Relaxed structures from a DFT study of a free-standing (001) film of 6 cation layers cut from tetragonal (P42/nmc) HfO2; indexed on a 3.6 × 3.6 × 5.2 Å cell, with 2 × (O replaced by NH) on each face per 25 Å² cell

They can include metastable forms, forms that only their symmetry keeps from distorting, and reference structures, such as a clean host or a free molecule. Many lattices were held, and may come from another functional. Learned potentials proposed many of the starting structures, and made any amorphous part.

A film (4 H, 12 Hf, 4 N and 20 O atoms), relaxed in r2SCAN+rVV10:
40
Lattice="5.0421 0 0 0 5.0421 0 0 0 31.1" pbc="T T F"
H 1.257 1.261 6.981
H 3.778 3.782 6.981
N 1.256 1.259 8.001
N 3.777 3.78 8.001
Hf 5.037 2.52 9.104
Hf 2.516 5.041 9.104
O 3.776 1.259 10.059
O 1.255 3.78 10.059
O 1.254 1.259 10.668
O 3.775 3.78 10.668
Hf 5.036 0 11.666
Hf 2.515 2.521 11.666
O 3.767 1.253 12.68
O 1.246 3.774 12.68
O 1.246 1.253 13.24
O 3.767 3.773 13.24
Hf 2.513 0 14.257
Hf 5.034 2.521 14.258
O 3.779 1.254 15.279
O 1.258 3.775 15.279
O 1.259 1.255 15.821
O 3.78 3.776 15.821
Hf 5.034 0 16.843
Hf 2.513 2.521 16.843
O 3.774 1.26 17.861
O 1.253 3.781 17.861
O 1.253 1.26 18.419
O 3.774 3.781 18.419
Hf 2.514 0 19.434
Hf 5.035 2.521 19.434
O 3.775 1.259 20.432
O 1.254 3.78 20.432
O 1.254 1.259 21.041
O 3.775 3.78 21.041
Hf 2.515 2.52 21.996
Hf 5.036 5.041 21.996
N 3.774 1.258 23.099
N 1.253 3.779 23.099
H 3.774 1.259 24.119
H 1.253 3.78 24.119

A film (4 H, 12 Hf, 4 N and 20 O atoms), relaxed in r2SCAN+rVV10:
40
Lattice="5.0421 0 0 0 5.0421 0 0 0 31.4" pbc="T T F"
H 1.397 0.351 7.008
H 3.997 3.289 7.188
N 1.298 0.364 8.021
N 3.858 3.061 8.173
Hf 0.031 1.607 9.064
Hf 2.53 4.241 9.289
O 1.327 2.786 9.929
O 3.676 0.687 10.236
O 1.153 0.353 10.716
O 3.566 3.299 11.02
Hf 2.275 1.816 11.632
Hf 4.782 4.58 11.985
O 1.013 3.084 12.54
O 3.726 1.085 12.949
O 1.223 0.682 13.323
O 3.917 3.731 13.749
Hf 0.141 2.197 14.277
Hf 2.658 5.007 14.665
O 1.4 3.477 15.189
O 3.725 1.502 15.623
O 1.182 1.077 15.96
O 3.524 4.148 16.422
Hf 2.266 2.611 16.925
Hf 4.785 0.368 17.335
O 1.055 3.919 17.895
O 3.727 1.914 18.262
O 1.22 1.501 18.59
O 3.924 4.559 19.094
Hf 0.163 3.02 19.613
Hf 2.625 0.818 19.955
O 1.221 4.439 20.702
O 3.74 2.288 20.827
N 1.253 1.932 21.311
O 3.54 4.857 21.691
Hf 2.418 3.288 22.218
Hf 0.136 0.647 22.331
O 1.176 4.393 23.405
N 3.915 2.116 23.593
H 4.536 2.821 24.004
H 3.467 1.665 24.392
